Computed properties of V8NiPd3 (C2/m)

This crystal was built from V2Pd (Fmmm; itself a constructed crystal) by replacing 25% of the Pd by Ni in an ordered pattern.

Method
The DFT code relaxed the cell in r2SCAN, with the DFT code's soft PAW datasets, plane waves to 500 eV, Gaussian smearing of 0.1 eV. A copy was also relaxed with PBEsol.

Computing times, on virtual CPUs of a shared AMD EPYC server
Method | k-points | One run
r2SCAN | 6×6×5 | 86 s on 1 CPU
PBEsol | 6×6×5 | 63 s on 1 CPU
One run is the wall time to compute the 12-atom cell from scratch, at fixed geometry with those k-points, plus any analysis of its bands, orbitals and charges, which differs between methods.

The properties listed below are for a state with no moment on Ni. The density of states is a broadened average over interpolated bands, and can be 20% or more from the value at the Fermi level itself.

Structure
The crystal is monoclinic (C2/m). Its primitive cell in extended XYZ format, in Å:
12
Lattice="-3.2914 4.028 0.0017 -3.2914 -4.028 -0.0017 0 -2.0114 6.0406" pbc="T T T"
V -1.582 -2.013 4.018
V -3.291 -4.021 4.004
V -3.291 -0.005 3.986
V -5.001 -2.013 4.018
V -3.291 -2.006 2.054
V -1.582 0.002 2.022
V -5.001 0.002 2.022
V -3.291 2.009 2.036
Ni 0 0 0
Pd -1.646 -2.014 -0.001
Pd -1.646 2.014 0.001
Pd -3.291 0 0

Properties
Property | r2SCAN | PBEsol
Formation energy (eV/atom) | −0.146 | −0.153
Volume per atom (Å³) | 13.35 | 13.10
Bulk modulus (GPa) | n/a | 213
Density of states within 0.4 eV of E_F (states/eV per atom) | 1.00 | 1.03
Shear modulus (GPa) | n/a | 62

It has no band gap in r2SCAN, and the states at the Fermi level are mainly V d. The machine-learned potential SevenNet-0 has no result, as it relaxes the crystal to another structure.

Stability
At 0 K, r2SCAN finds no imaginary vibration at the zone centre. Its r2SCAN energy of mixing from V2Pd and V2Ni in the Fmmm structure is +8 meV/atom.